Relaxed structures: amorphous Ta0.6Zn0.4O1.9 on GaN

The learned potential PET-MAD made the insulator by melting and quenching. DFT then relaxed each cell, the stacks only partly.

A periodic stack with two interfaces, and hydrogen caps where the channel is cut (Ga120H18N120O85Ta24Zn16), relaxed in r2SCAN:
383
Lattice="9.5674 5.5237 0 -9.5674 5.5237 0 0 0 46.8412" pbc="T T T"
Ga -4.81 2.793 -0.001
Ga 0.017 5.507 0.01
Ga 3.175 5.557 0.028
Ga -1.577 8.275 0.012
Ga 1.58 8.316 0.029
Ga -6.375 5.542 0.108
Ga -3.159 5.495 0.094
N 0.013 1.841 0.579
N -3.213 1.856 0.617
N -1.571 4.565 0.642
N 4.775 4.594 0.579
N 7.94 4.613 0.612
N -3.167 7.356 0.643
N 3.181 1.862 0.665
N -8.003 4.641 0.661
N -4.768 4.609 0.695
N 1.612 4.6 0.666
N 0.016 7.348 0.65
N 3.171 7.389 0.658
Ga -3.192 1.844 2.571
Ga 0.004 1.841 2.561
Ga 3.186 1.85 2.601
Ga -7.983 4.611 2.601
Ga -4.78 4.599 2.62
Ga -1.587 4.593 2.595
Ga 1.598 4.602 2.597
Ga 4.786 4.602 2.563
Ga 7.966 4.608 2.57
Ga -3.186 7.368 2.594
Ga 0.004 7.361 2.594
Ga 3.186 7.37 2.599
N 0 0 3.237
N -4.784 2.762 3.237
N -1.595 2.762 3.237
N 1.595 2.762 3.237
N 4.784 2.762 3.237
N -6.378 5.524 3.237
N -3.189 5.524 3.237
N 0 5.524 3.237
N 3.189 5.524 3.237
N 6.378 5.524 3.237
N -1.595 8.286 3.237
N 1.595 8.286 3.237
Ga 0 0 5.194
Ga -4.784 2.762 5.194
Ga -1.595 2.762 5.194
Ga 1.595 2.762 5.194
Ga 4.784 2.762 5.194
Ga -6.378 5.524 5.194
Ga -3.189 5.524 5.194
Ga 0 5.524 5.194
Ga 3.189 5.524 5.194
Ga 6.378 5.524 5.194
Ga -1.595 8.286 5.194
Ga 1.595 8.286 5.194
N -3.189 1.841 5.835
N 0 1.841 5.835
N 3.189 1.841 5.835
N -7.973 4.603 5.835
N -4.784 4.603 5.835
N -1.595 4.603 5.835
N 1.595 4.603 5.835
N 4.784 4.603 5.835
N 7.973 4.603 5.835
N -3.189 7.365 5.835
N 0 7.365 5.835
N 3.189 7.365 5.835
Ga -3.189 1.841 7.792
Ga 0 1.841 7.792
Ga 3.189 1.841 7.792
Ga -7.973 4.603 7.792
Ga -4.784 4.603 7.792
Ga -1.595 4.603 7.792
Ga 1.595 4.603 7.792
Ga 4.784 4.603 7.792
Ga 7.973 4.603 7.792
Ga -3.189 7.365 7.792
Ga 0 7.365 7.792
Ga 3.189 7.365 7.792
N 0 0 8.432
N -4.784 2.762 8.432
N -1.595 2.762 8.432
N 1.595 2.762 8.432
N 4.784 2.762 8.432
N -6.378 5.524 8.432
N -3.189 5.524 8.432
N 0 5.524 8.432
N 3.189 5.524 8.432
N 6.378 5.524 8.432
N -1.595 8.286 8.432
N 1.595 8.286 8.432
Ga 0 0 10.389
Ga -4.784 2.762 10.389
Ga -1.595 2.762 10.389
Ga 1.595 2.762 10.389
Ga 4.784 2.762 10.389
Ga -6.378 5.524 10.389
Ga -3.189 5.524 10.389
Ga 0 5.524 10.389
Ga 3.189 5.524 10.389
Ga 6.378 5.524 10.389
Ga -1.595 8.286 10.389
Ga 1.595 8.286 10.389
N -3.189 1.841 11.029
N 0 1.841 11.029
N 3.189 1.841 11.029
N -7.973 4.603 11.029
N -4.784 4.603 11.029
N -1.595 4.603 11.029
N 1.595 4.603 11.029
N 4.784 4.603 11.029
N 7.973 4.603 11.029
N -3.189 7.365 11.029
N 0 7.365 11.029
N 3.189 7.365 11.029
H -3.189 1.841 12.049
H 0 1.841 12.049
H 3.189 1.841 12.049
H -7.973 4.603 12.049
H -1.595 4.603 12.049
H 4.784 4.603 12.049
H -3.189 7.365 12.049
H 0 7.365 12.049
H 3.189 7.365 12.049
H -3.189 1.841 16.009
H 0 1.841 16.009
H 3.189 1.841 16.009
H -7.973 4.603 16.009
H -1.595 4.603 16.009
H 4.784 4.603 16.009
H -3.189 7.365 16.009
H 0 7.365 16.009
H 3.189 7.365 16.009
N -3.189 1.841 17.029
N 0 1.841 17.029
N 3.189 1.841 17.029
N -7.973 4.603 17.029
N -4.784 4.603 17.029
N -1.595 4.603 17.029
N 1.595 4.603 17.029
N 4.784 4.603 17.029
N 7.973 4.603 17.029
N -3.189 7.365 17.029
N 0 7.365 17.029
N 3.189 7.365 17.029
Ga 0 0 17.669
Ga -4.784 2.762 17.669
Ga -1.595 2.762 17.669
Ga 1.595 2.762 17.669
Ga 4.784 2.762 17.669
Ga -6.378 5.524 17.669
Ga -3.189 5.524 17.669
Ga 0 5.524 17.669
Ga 3.189 5.524 17.669
Ga 6.378 5.524 17.669
Ga -1.595 8.286 17.669
Ga 1.595 8.286 17.669
N 0 0 19.626
N -4.784 2.762 19.626
N -1.595 2.762 19.626
N 1.595 2.762 19.626
N 4.784 2.762 19.626
N -6.378 5.524 19.626
N -3.189 5.524 19.626
N 0 5.524 19.626
N 3.189 5.524 19.626
N 6.378 5.524 19.626
N -1.595 8.286 19.626
N 1.595 8.286 19.626
Ga -3.189 1.841 20.266
Ga 0 1.841 20.266
Ga 3.189 1.841 20.266
Ga -7.973 4.603 20.266
Ga -4.784 4.603 20.266
Ga -1.595 4.603 20.266
Ga 1.595 4.603 20.266
Ga 4.784 4.603 20.266
Ga 7.973 4.603 20.266
Ga -3.189 7.365 20.266
Ga 0 7.365 20.266
Ga 3.189 7.365 20.266
N -3.189 1.841 22.223
N 0 1.841 22.223
N 3.189 1.841 22.223
N -7.973 4.603 22.223
N -4.784 4.603 22.223
N -1.595 4.603 22.223
N 1.595 4.603 22.223
N 4.784 4.603 22.223
N 7.973 4.603 22.223
N -3.189 7.365 22.223
N 0 7.365 22.223
N 3.189 7.365 22.223
Ga 0 0 22.863
Ga -4.784 2.762 22.863
Ga -1.595 2.762 22.863
Ga 1.595 2.762 22.863
Ga 4.784 2.762 22.863
Ga -6.378 5.524 22.863
Ga -3.189 5.524 22.863
Ga 0 5.524 22.863
Ga 3.189 5.524 22.863
Ga 6.378 5.524 22.863
Ga -1.595 8.286 22.863
Ga 1.595 8.286 22.863
N 0 0 24.82
N -4.784 2.762 24.82
N -1.595 2.762 24.82
N 1.595 2.762 24.82
N 4.784 2.762 24.82
N -6.378 5.524 24.82
N -3.189 5.524 24.82
N 0 5.524 24.82
N 3.189 5.524 24.82
N 6.378 5.524 24.82
N -1.595 8.286 24.82
N 1.595 8.286 24.82
Ga -3.182 1.849 25.424
Ga -7.97 4.61 25.446
Ga 1.593 4.597 25.449
Ga -0.005 7.364 25.433
Ga -0.001 1.845 25.475
Ga 3.192 1.847 25.513
Ga -4.777 4.615 25.487
Ga -1.611 4.605 25.516
Ga 4.778 4.594 25.456
Ga -3.195 7.358 25.486
Ga 3.192 7.362 25.459
Ga -1.587 10.123 25.47
N -3.166 1.859 27.328
N 0.003 1.845 27.424
N -7.964 4.611 27.368
N -4.77 4.629 27.441
N 1.584 4.584 27.375
N 4.772 4.586 27.392
N -3.198 7.356 27.436
N -0.015 7.359 27.357
N 3.192 7.358 27.428
N -1.581 10.113 27.446
N 3.201 1.856 27.526
N -1.628 4.616 27.532
Ga 6.369 5.545 27.932
Ga -4.754 2.76 27.978
Ga 0.016 5.53 27.995
Ga 3.176 5.504 28.025
Ga -1.599 8.26 28.033
Ga 1.579 8.29 27.951
Ga -1.599 2.737 28.092
Ga 1.574 2.769 28.095
Ga -9.546 5.525 28.052
Ga -6.385 5.503 28.084
Ga -4.742 8.305 28.134
Ga -3.227 5.563 28.238
O 6.148 5.751 29.716
O -4.46 2.804 29.784
O 3.063 5.23 29.841
O 0.337 5.706 29.826
O 1.246 8.385 29.759
O -1.637 2.441 29.927
O -6.458 5.227 29.911
O -9.267 5.571 29.87
O -1.585 7.902 29.877
O 1.345 2.965 29.958
O -4.374 8.467 29.986
O -3.519 5.828 30.103
Zn 4.718 4.691 30.819
Zn -4.801 4.468 30.88
Ta 6.35 7.285 30.9
Ta 1.537 4.581 31.011
Ta -7.994 4.667 31.047
Ta -0.009 7.469 30.972
Zn -0.009 1.804 31.171
Ta -3.241 7.531 31.313
O 3.006 8.986 31.804
O 0.269 9.008 31.968
O 5.545 5.951 32.075
O 1.086 6.296 32.105
O -1.486 6.579 32.102
O -1.681 1.307 32.227
O -3.877 3.088 32.243
O 0.185 3.875 32.173
O -2.706 9.159 32.164
O 3.086 4.355 32.251
O -8.2 6.029 32.272
O -4.565 7.227 32.552
O -5.282 4.991 33.434
Ta 7.024 5.245 33.386
Zn -2.346 2.859 33.515
Ta -0.314 5.532 33.542
Ta 3.744 8.712 33.57
O 3.775 6.76 34.041
Ta 3.28 4.827 34.136
O -0.903 10.408 34.123
Zn -8.621 5.235 34.243
O -1.74 4.499 34.27
Ta -5.515 6.683 34.311
O 1.428 4.934 34.356
O 5.479 4.829 34.483
O 2.111 8.963 34.457
O 6.79 6.872 34.619
O -0.24 6.936 34.664
O 3.547 3.048 34.767
O -7.146 6.177 34.961
O -4.485 3.089 35.087
O -4.17 6.41 35.516
Zn -3.249 4.563 35.633
Zn 1.181 7.754 35.608
Ta 5.172 6.655 35.779
O 3.617 5.379 36.118
Zn 3.404 3.52 36.764
O 6.478 5.824 37.023
O -0.351 10.052 37.145
Zn -3.364 6.661 37.393
O 4.489 7.534 37.363
O 1.693 3.126 37.508
O -3.128 4.763 37.491
O 1.344 7.6 37.486
O -1.588 7.366 37.619
O -4.621 8.227 37.724
O -0.664 1.809 37.866
O -6.064 4.981 38.09
Ta 7.977 5.734 38.094
Ta -0.291 8.457 38.216
Zn -4.463 3.689 38.282
Zn 3.012 6.79 38.362
Ta 0.791 2.577 38.971
O 3.803 4.829 39.179
O -1.615 9.62 39.194
O 1.141 0.701 39.365
Ta 4.504 3.123 39.493
Ta -6.524 5.77 39.622
O 2.746 2.371 39.885
O 7.269 6.301 39.937
O -1.067 3.099 40.007
O 0.987 4.346 39.991
O -4.76 6.562 39.984
O 0.493 8.518 39.993
O -3.986 3.035 40.078
O 2.563 6.927 40.298
O -1.378 6.249 40.39
O -6.717 4.26 40.684
O -3.698 8.893 40.742
Zn 2.663 5.066 40.799
Zn -3.074 6.905 40.915
Zn 7.402 4.534 41.006
Ta -0.649 4.712 41.03
Ta -2.659 2.328 41.073
Ta 1.8 8.316 41.328
O -2.178 4.047 42.114
O -0.964 1.701 42.358
O 2.914 4.478 42.56
O 6.146 6.868 42.618
O 0.315 7.742 42.568
O 0.324 4.78 42.653
O -3.216 6.985 42.788
O 3.181 7.832 42.792
O -1.452 10.119 42.803
O -5.227 5.04 42.903
O 1.544 9.903 42.874
Ta 7.837 6.436 43.807
Ta -0.126 9.079 43.815
Ta -6.416 3.931 43.908
Zn 4.585 6.662 43.908
Zn -1.466 4.391 44.03
Ta 1.776 4.584 44.021
Ta -4.31 6.329 44.041
O -1.586 2.57 44.92
O 9.233 5.468 44.917
O 6.242 5.82 44.932
O 1.818 2.991 44.958
O 0.094 5.234 45.037
O 3.019 5.698 45.002
O -4.707 7.867 45.037
O -1.245 8.262 45.049
O 4.41 8.369 45.023
O -3.042 5.332 45.052
O -6.129 5.464 45.143
O 1.515 8.753 45.063
Ga -1.603 2.733 46.798
Ga 1.619 2.775 46.81
Ga 6.348 5.54 46.759
Ga 9.539 5.52 46.788
Ga -4.785 8.255 46.82

A periodic stack with two interfaces, and hydrogen caps where the channel is cut (Ga120H18N120O85Ta24Zn16), relaxed in r2SCAN:
383
Lattice="9.5674 5.5237 0 -9.5674 5.5237 0 0 0 46.6708" pbc="T T T"
Ga -0.035 5.538 0.02
Ga 6.328 5.509 0.017
Ga 3.115 5.582 0.015
Ga 0.013 11.021 0.009
Ga -1.612 2.726 0.069
Ga 1.569 2.776 0.102
Ga -6.391 5.544 0.057
Ga 1.622 8.325 0.053
N -4.782 4.613 0.625
N -1.644 4.604 0.62
N 4.707 4.622 0.616
N 7.945 4.603 0.628
N -3.172 7.414 0.601
N 0.007 7.379 0.619
N 3.228 7.411 0.629
N 6.357 7.352 0.646
N -0.016 1.814 0.674
N 3.179 1.875 0.663
N -7.96 4.634 0.696
N 1.557 4.638 0.673
Ga -0.004 1.831 2.61
Ga 3.191 1.847 2.606
Ga -7.972 4.611 2.617
Ga -4.779 4.601 2.579
Ga -1.606 4.606 2.583
Ga 1.59 4.613 2.611
Ga 4.771 4.604 2.582
Ga -3.18 7.375 2.564
Ga -0.004 7.37 2.578
Ga 3.2 7.375 2.585
Ga 6.371 7.363 2.593
Ga -1.598 10.121 2.575
N 0 0 3.237
N -4.784 2.762 3.237
N -1.595 2.762 3.237
N 1.595 2.762 3.237
N 4.784 2.762 3.237
N -6.378 5.524 3.237
N -3.189 5.524 3.237
N 0 5.524 3.237
N 3.189 5.524 3.237
N 6.378 5.524 3.237
N -1.595 8.286 3.237
N 1.595 8.286 3.237
Ga 0 0 5.194
Ga -4.784 2.762 5.194
Ga -1.595 2.762 5.194
Ga 1.595 2.762 5.194
Ga 4.784 2.762 5.194
Ga -6.378 5.524 5.194
Ga -3.189 5.524 5.194
Ga 0 5.524 5.194
Ga 3.189 5.524 5.194
Ga 6.378 5.524 5.194
Ga -1.595 8.286 5.194
Ga 1.595 8.286 5.194
N -3.189 1.841 5.835
N 0 1.841 5.835
N 3.189 1.841 5.835
N -7.973 4.603 5.835
N -4.784 4.603 5.835
N -1.595 4.603 5.835
N 1.595 4.603 5.835
N 4.784 4.603 5.835
N 7.973 4.603 5.835
N -3.189 7.365 5.835
N 0 7.365 5.835
N 3.189 7.365 5.835
Ga -3.189 1.841 7.792
Ga 0 1.841 7.792
Ga 3.189 1.841 7.792
Ga -7.973 4.603 7.792
Ga -4.784 4.603 7.792
Ga -1.595 4.603 7.792
Ga 1.595 4.603 7.792
Ga 4.784 4.603 7.792
Ga 7.973 4.603 7.792
Ga -3.189 7.365 7.792
Ga 0 7.365 7.792
Ga 3.189 7.365 7.792
N 0 0 8.432
N -4.784 2.762 8.432
N -1.595 2.762 8.432
N 1.595 2.762 8.432
N 4.784 2.762 8.432
N -6.378 5.524 8.432
N -3.189 5.524 8.432
N 0 5.524 8.432
N 3.189 5.524 8.432
N 6.378 5.524 8.432
N -1.595 8.286 8.432
N 1.595 8.286 8.432
Ga 0 0 10.389
Ga -4.784 2.762 10.389
Ga -1.595 2.762 10.389
Ga 1.595 2.762 10.389
Ga 4.784 2.762 10.389
Ga -6.378 5.524 10.389
Ga -3.189 5.524 10.389
Ga 0 5.524 10.389
Ga 3.189 5.524 10.389
Ga 6.378 5.524 10.389
Ga -1.595 8.286 10.389
Ga 1.595 8.286 10.389
N -3.189 1.841 11.029
N 0 1.841 11.029
N 3.189 1.841 11.029
N -7.973 4.603 11.029
N -4.784 4.603 11.029
N -1.595 4.603 11.029
N 1.595 4.603 11.029
N 4.784 4.603 11.029
N 7.973 4.603 11.029
N -3.189 7.365 11.029
N 0 7.365 11.029
N 3.189 7.365 11.029
H -3.189 1.841 12.049
H 0 1.841 12.049
H 3.189 1.841 12.049
H -7.973 4.603 12.049
H -1.595 4.603 12.049
H 4.784 4.603 12.049
H -3.189 7.365 12.049
H 0 7.365 12.049
H 3.189 7.365 12.049
H -3.189 1.841 16.009
H 0 1.841 16.009
H 3.189 1.841 16.009
H -7.973 4.603 16.009
H -1.595 4.603 16.009
H 4.784 4.603 16.009
H -3.189 7.365 16.009
H 0 7.365 16.009
H 3.189 7.365 16.009
N -3.189 1.841 17.029
N 0 1.841 17.029
N 3.189 1.841 17.029
N -7.973 4.603 17.029
N -4.784 4.603 17.029
N -1.595 4.603 17.029
N 1.595 4.603 17.029
N 4.784 4.603 17.029
N 7.973 4.603 17.029
N -3.189 7.365 17.029
N 0 7.365 17.029
N 3.189 7.365 17.029
Ga 0 0 17.669
Ga -4.784 2.762 17.669
Ga -1.595 2.762 17.669
Ga 1.595 2.762 17.669
Ga 4.784 2.762 17.669
Ga -6.378 5.524 17.669
Ga -3.189 5.524 17.669
Ga 0 5.524 17.669
Ga 3.189 5.524 17.669
Ga 6.378 5.524 17.669
Ga -1.595 8.286 17.669
Ga 1.595 8.286 17.669
N 0 0 19.626
N -4.784 2.762 19.626
N -1.595 2.762 19.626
N 1.595 2.762 19.626
N 4.784 2.762 19.626
N -6.378 5.524 19.626
N -3.189 5.524 19.626
N 0 5.524 19.626
N 3.189 5.524 19.626
N 6.378 5.524 19.626
N -1.595 8.286 19.626
N 1.595 8.286 19.626
Ga -3.189 1.841 20.266
Ga 0 1.841 20.266
Ga 3.189 1.841 20.266
Ga -7.973 4.603 20.266
Ga -4.784 4.603 20.266
Ga -1.595 4.603 20.266
Ga 1.595 4.603 20.266
Ga 4.784 4.603 20.266
Ga 7.973 4.603 20.266
Ga -3.189 7.365 20.266
Ga 0 7.365 20.266
Ga 3.189 7.365 20.266
N -3.189 1.841 22.223
N 0 1.841 22.223
N 3.189 1.841 22.223
N -7.973 4.603 22.223
N -4.784 4.603 22.223
N -1.595 4.603 22.223
N 1.595 4.603 22.223
N 4.784 4.603 22.223
N 7.973 4.603 22.223
N -3.189 7.365 22.223
N 0 7.365 22.223
N 3.189 7.365 22.223
Ga 0 0 22.863
Ga -4.784 2.762 22.863
Ga -1.595 2.762 22.863
Ga 1.595 2.762 22.863
Ga 4.784 2.762 22.863
Ga -6.378 5.524 22.863
Ga -3.189 5.524 22.863
Ga 0 5.524 22.863
Ga 3.189 5.524 22.863
Ga 6.378 5.524 22.863
Ga -1.595 8.286 22.863
Ga 1.595 8.286 22.863
N 0 0 24.82
N -4.784 2.762 24.82
N -1.595 2.762 24.82
N 1.595 2.762 24.82
N 4.784 2.762 24.82
N -6.378 5.524 24.82
N -3.189 5.524 24.82
N 0 5.524 24.82
N 3.189 5.524 24.82
N 6.378 5.524 24.82
N -1.595 8.286 24.82
N 1.595 8.286 24.82
Ga -1.6 4.602 25.441
Ga 1.599 4.599 25.447
Ga -0.007 7.361 25.441
Ga 0.003 1.844 25.485
Ga 3.199 1.847 25.505
Ga -3.189 1.851 25.452
Ga -7.963 4.599 25.483
Ga -4.782 4.599 25.487
Ga 4.773 4.596 25.459
Ga -3.187 7.363 25.476
Ga 3.187 7.363 25.481
Ga -1.58 10.122 25.452
N -3.177 1.842 27.389
N -1.602 4.588 27.361
N 1.607 4.582 27.368
N 4.774 4.594 27.411
N -3.168 7.347 27.424
N -0.031 7.326 27.369
N 3.169 7.351 27.432
N -1.543 10.108 27.398
N 0.021 1.837 27.456
N -7.931 4.581 27.455
N -4.771 4.582 27.456
N -6.326 7.376 27.491
Ga 6.397 5.514 27.901
Ga -1.589 2.769 28.041
Ga 0.007 5.481 27.954
Ga 1.538 8.232 28.044
Ga 1.617 2.773 28.101
Ga -9.533 5.515 28.069
Ga -6.334 5.524 28.092
Ga -3.163 5.497 28.058
Ga 3.173 5.501 28.056
Ga 4.785 8.248 28.097
Ga -4.707 8.314 28.137
Ga -1.574 8.261 28.05
O 6.479 5.438 29.726
O -0.071 5.144 29.771
O 1.219 7.899 29.831
O -1.793 2.973 29.863
O 1.722 2.957 29.92
O -9.209 5.511 29.899
O -3.071 5.473 29.925
O 2.95 5.454 29.897
O 4.735 8 29.904
O -1.482 8.425 29.919
O -6.219 5.669 30.007
O -4.189 8.385 29.954
Zn 3.117 7.31 30.678
Zn 6.355 7.337 30.742
Zn -4.482 6.577 30.82
Ta 6.74 4.028 30.965
Ta -1.541 4.645 30.968
Ta 1.698 4.455 31.075
Ta -7.798 5.369 31.089
Ta -0.035 7.848 31.423
O -1.319 6.463 31.711
O 1.39 6.445 31.902
O 1.732 9.186 31.863
O -0.037 3.997 32.033
O -1.082 9.495 31.997
O 6.698 5.92 32.1
O -2.757 3.55 32.211
O 1.513 1.009 32.426
O 5.744 3.559 32.493
O 2.649 3.819 32.473
O 3.776 6.944 32.566
O -4.7 6.607 32.684
Zn 5.024 5.594 33.171
Zn 8.337 5.471 33.265
Zn 1.166 2.645 33.394
O 0.25 7.883 33.481
Ta 2.217 7.462 33.575
O -0.78 1.832 33.729
Ta -2.32 2.802 33.877
Ta -4.399 7.839 34.017
O 3.09 9.131 34.195
O 6.112 7.046 34.585
O 4.979 4.411 34.782
O -2.855 7.221 34.844
O -2.113 4.321 34.943
O 2.341 6.258 34.9
Zn -1.031 8.231 34.948
O 7.818 4.618 34.967
O 1.457 3.239 35.19
O -5.791 7.341 35.172
O -8.262 5.916 35.493
Ta -7.119 4.397 35.764
Zn 3.28 4.865 35.812
O 1.047 8.796 35.939
Ta 6.424 5.503 36.028
Ta 2.227 2.172 36.475
Ta -2.044 5.493 36.474
O -0.878 6.954 36.568
O 4.672 6.279 36.707
Zn -0.105 0.085 36.932
O 7.65 6.6 36.945
O -5.945 3.527 37.043
O 3.16 3.594 37.337
O 6.378 4.152 37.349
O -3.711 5.624 37.339
O -6.5 5.857 37.294
O 0.741 1.787 37.638
O -1.269 4.304 37.561
Zn 0.561 7.819 37.616
O -0.492 9.502 37.998
Zn -0.948 2.518 38.17
O 2.168 7.08 38.213
Ta 4.003 7.235 38.212
Ta -5.207 4.957 38.388
O -4.231 3.177 38.719
Ta -2.167 9.329 38.958
Zn 3.965 4.047 39.162
O 4.426 5.928 39.398
O -4.967 6.304 39.703
O -1.675 7.644 39.709
O -3.91 8.705 39.744
O -6.355 4.013 39.846
O -1.391 2.262 40.07
O 2.409 3.452 40.14
O 7.75 5.224 40.072
Zn -2.954 3.343 40.202
O -2.646 5.209 40.328
Ta -3.29 6.886 40.539
O 1.037 1.012 40.761
Ta -0.794 0.84 41.28
Ta 1.848 2.602 41.599
Ta -6.15 3.734 41.666
O -4.195 2.994 41.772
O 3.027 7.455 42.135
O -3.274 7.139 42.429
O -0.715 10.264 42.438
O 1.162 4.406 42.544
O 3.716 4.954 42.52
O -5.188 5.169 42.47
O 1.804 9.728 42.475
O 3.311 2.054 42.567
O 0.037 2.231 42.565
O 7.231 6.821 42.593
O 0.484 7.21 42.946
O -1.934 4.238 43.001
Ta 2.292 5.994 43.077
Ta -3.145 2.848 43.347
Ta 0.425 9.008 43.654
Ta -4.963 6.563 43.765
Zn -1.711 6.57 43.769
Ta -0.15 3.658 43.922
Zn 4.865 4.47 43.883
Zn 7.881 5.534 44.035
O -1.266 8.279 44.704
O 4.719 2.782 44.791
O -4.372 2.872 44.763
O -0.328 5.357 44.841
O -3.387 5.891 44.788
O -1.558 2.568 44.864
O 6.188 5.413 44.852
O -6.157 5.819 44.931
O 2.746 5.849 44.869
O 1.714 8.594 44.933
O -0.005 10.698 44.88
O 1.195 2.997 44.994
Ga -4.751 2.789 46.596
Ga -3.226 5.567 46.628
Ga -1.565 8.319 46.556
Ga 4.767 2.781 46.664
